Relaxed point defects in Cu2GeO3 (Cc)

Each is one defect in a periodic cell, named by the atoms that it adds and removes. Nearby atoms may have rearranged, and its site needn't be the most stable one. Unless it was free, the lattice is the bulk crystal's, which may come from another functional.

Sc in place of one Ge atom (Cu24Ge11O36Sc, charge -1), loosely relaxed in r2SCAN:
72
Lattice="-6.5799 -5.3243 -5.1152 -6.5799 5.3243 -5.1152 3.2938 0 -10.2103" pbc="T T T"
Sc -8.01 0.938 -17.919
O -8.03 0.442 -15.959
O -5.109 -0.874 -15.837
O -5.265 2.914 -15.576
Ge -3.417 -0.876 -15.357
Ge -8.94 -0.923 -15.296
Cu -6.568 1.429 -15.239
Cu -3.83 -3.864 -15.131
Cu -3.02 3.143 -14.716
Cu -5.812 -2.118 -14.62
O -3.299 -0.386 -13.618
O -8.897 -0.552 -13.52
O -3.343 -4.465 -13.34
O -5.957 0.883 -13.347
O -6.143 -2.986 -12.999
O -0.447 -2.695 -13.039
O -3.357 2.428 -13.015
Ge -9.786 0.872 -12.84
Ge -4.279 0.945 -12.837
Cu -3.963 4.395 -12.818
Cu -1.843 -1.377 -12.676
Cu -7.451 -1.504 -12.589
Cu -3.927 -3.218 -12.11
Cu -6.7 2.053 -12.088
Cu -1.134 2.166 -12.067
O -9.646 0.429 -11.097
O 1.398 0.417 -11.091
O -4.14 0.452 -11.091
O -6.792 -0.862 -10.779
O -1.265 -0.788 -10.777
O -4.033 4.409 -10.748
O -4.173 -2.359 -10.468
O -6.969 2.934 -10.461
Ge -10.493 -1.009 -10.356
O -1.41 2.919 -10.372
Ge -5.1 -0.872 -10.3
Ge 0.426 -0.898 -10.287
Cu -5.452 -3.943 -10.106
Cu -2.65 1.336 -10.121
Cu -8.264 1.397 -10.087
Cu -1.974 -2.105 -9.616
Cu -4.738 3.164 -9.551
Cu -7.444 -2.117 -9.523
O -10.35 -0.581 -8.649
O 0.595 -0.485 -8.539
O -4.962 -0.445 -8.541
O -2.092 0.679 -8.272
O -4.89 -4.47 -8.243
O -7.622 0.806 -8.247
O -2.257 -2.984 -7.963
O -7.699 -2.914 -7.856
O -5.013 2.345 -7.901
Ge -0.405 0.794 -7.761
Ge -5.94 0.863 -7.741
Cu -3.478 -1.398 -7.6
Cu -6.307 3.942 -7.587
Cu -9.031 -1.197 -7.432
Cu -2.786 1.968 -7.088
Cu -8.353 2.134 -7.087
Cu -5.555 -3.216 -7.003
O -5.794 0.444 -5.983
O -0.256 0.4 -5.999
O -2.94 -0.707 -5.756
O -5.596 4.329 -5.764
O -2.948 2.852 -5.455
O -5.785 -2.357 -5.353
Ge -1.267 -0.872 -5.195
Cu -4.262 1.285 -5.023
Cu -3.562 -1.949 -4.485
O -1.104 -0.387 -3.453
O -3.733 0.943 -3.114
Ge -2.047 0.925 -2.611

Sc in place of one Ge atom (Cu24Ge11O36Sc, charge +1), relaxed in r2SCAN:
72
Lattice="-6.5799 -5.3243 -5.1152 -6.5799 5.3243 -5.1152 3.2938 0 -10.2103" pbc="T T T"
Sc -8.027 0.771 -17.97
O -8.03 0.475 -15.976
O -5.204 -0.735 -15.836
O -5.044 2.801 -15.596
Ge -3.506 -0.733 -15.354
Ge -8.953 -0.858 -15.273
Cu -6.445 1.298 -15.259
Cu -3.899 -3.777 -15.079
Cu -5.874 -2.072 -14.692
Cu -2.978 3.071 -14.684
O -3.353 -0.272 -13.615
O -8.923 -0.564 -13.484
O -3.38 -4.469 -13.337
O -6.047 0.841 -13.311
O -6.132 -3.032 -13.112
O -3.456 2.458 -12.964
Ge -4.386 0.979 -12.758
Cu -3.914 4.387 -12.809
Ge -9.779 0.826 -12.694
Cu -7.416 -1.526 -12.617
Cu -1.877 -0.725 -12.451
Cu -6.793 2.03 -12.08
Cu -3.932 -3.261 -12.043
Cu -1.211 2.107 -12.015
O 1.427 0.389 -11.07
O -9.589 0.385 -10.973
O -4.168 0.429 -11.04
O -1.092 -1.142 -10.809
O -6.705 -1.045 -10.81
O -4.047 4.511 -10.759
O -7.137 2.969 -10.513
O -4.073 -2.423 -10.38
O -1.493 2.945 -10.363
Ge -10.397 -1.082 -10.277
Ge 0.59 -1.023 -10.29
Ge -5.049 -0.954 -10.243
Cu -5.365 -4.078 -10.05
Cu -2.774 1.439 -10.049
Cu -8.513 1.867 -9.651
Cu -4.806 3.183 -9.689
Cu -1.937 -2.305 -9.594
Cu -7.368 -2.237 -9.53
O -10.387 -0.849 -8.522
O 0.628 -0.594 -8.547
O -4.942 -0.455 -8.499
O -10.158 2.154 -8.537
O -2.059 0.609 -8.328
O -7.684 0.706 -8.198
O -4.915 -4.492 -8.092
O -5.214 2.396 -8.058
O -2.314 -3.003 -7.874
O -7.724 -2.935 -7.83
Ge -0.362 0.737 -7.833
Ge -5.991 0.853 -7.784
Cu -5.806 4.312 -7.668
Cu -8.572 -1.006 -7.637
Cu -3.391 -1.357 -7.512
Cu -2.735 1.942 -7.165
Cu -8.949 2.39 -7.129
Cu -5.592 -3.151 -6.915
O -0.225 0.413 -6.048
O -5.843 0.553 -5.99
O -2.999 -0.445 -5.702
O -5.501 4.218 -5.721
O -2.897 2.771 -5.503
O -5.889 -2.242 -5.29
Ge -1.314 -0.765 -5.212
Cu -4.24 1.303 -5.043
Cu -3.837 -1.884 -4.746
O -1.096 -0.385 -3.461
O -3.762 0.911 -3.065
Ge -2.055 0.889 -2.595

Sc in place of one Ge atom (Cu24Ge11O36Sc, atomic moments summing to 1 μB), loosely relaxed in r2SCAN:
72
Lattice="-6.5799 -5.3243 -5.1152 -6.5799 5.3243 -5.1152 3.2938 0 -10.2103" pbc="T T T"
Sc -8.024 0.784 -17.971
O -8.047 0.483 -15.978
O -5.219 -0.723 -15.822
O -5.035 2.811 -15.612
Ge -3.517 -0.732 -15.362
Ge -8.964 -0.856 -15.28
Cu -6.444 1.29 -15.262
Cu -3.899 -3.773 -15.086
Cu -5.871 -2.073 -14.678
Cu -2.974 3.07 -14.681
O -3.36 -0.276 -13.619
O -8.925 -0.563 -13.491
O -3.37 -4.466 -13.339
O -6.044 0.845 -13.312
O -6.126 -3.04 -13.103
O -3.452 2.454 -12.959
Ge -4.385 0.977 -12.752
Cu -3.919 4.388 -12.819
Ge -9.78 0.823 -12.697
Cu -7.425 -1.522 -12.617
Cu -1.899 -0.748 -12.449
Cu -6.785 2.031 -12.076
Cu -3.932 -3.264 -12.043
Cu -1.214 2.107 -12.013
O 1.423 0.392 -11.071
O -9.585 0.373 -10.978
O -4.163 0.418 -11.037
O -1.103 -1.114 -10.798
O -6.694 -1.04 -10.814
O -4.059 4.526 -10.754
O -7.115 2.97 -10.508
O -4.068 -2.43 -10.376
O -1.493 2.955 -10.368
Ge -10.401 -1.088 -10.274
Ge 0.588 -1.025 -10.297
Ge -5.043 -0.965 -10.231
Cu -5.373 -4.082 -10.07
Cu -2.774 1.439 -10.047
Cu -8.517 1.849 -9.684
Cu -4.81 3.185 -9.688
Cu -1.911 -2.293 -9.569
Cu -7.367 -2.24 -9.543
O 0.63 -0.593 -8.552
O -10.388 -0.839 -8.522
O -4.931 -0.47 -8.486
O -10.163 2.166 -8.547
O -2.057 0.606 -8.33
O -7.669 0.699 -8.211
O -4.909 -4.484 -8.097
O -5.178 2.38 -8.052
O -2.299 -3.015 -7.864
O -7.727 -2.934 -7.839
Ge -0.364 0.733 -7.828
Ge -5.982 0.849 -7.788
Cu -5.831 4.308 -7.672
Cu -8.569 -1.009 -7.642
Cu -3.391 -1.393 -7.466
Cu -2.743 1.937 -7.165
Cu -8.964 2.396 -7.132
Cu -5.586 -3.153 -6.918
O -0.23 0.394 -6.047
O -5.858 0.562 -5.989
O -3 -0.402 -5.701
O -5.5 4.225 -5.72
O -2.891 2.771 -5.499
O -5.895 -2.231 -5.31
Ge -1.327 -0.781 -5.208
Cu -4.261 1.303 -5.031
Cu -3.813 -1.856 -4.743
O -1.093 -0.38 -3.461
O -3.764 0.91 -3.059
Ge -2.056 0.891 -2.595
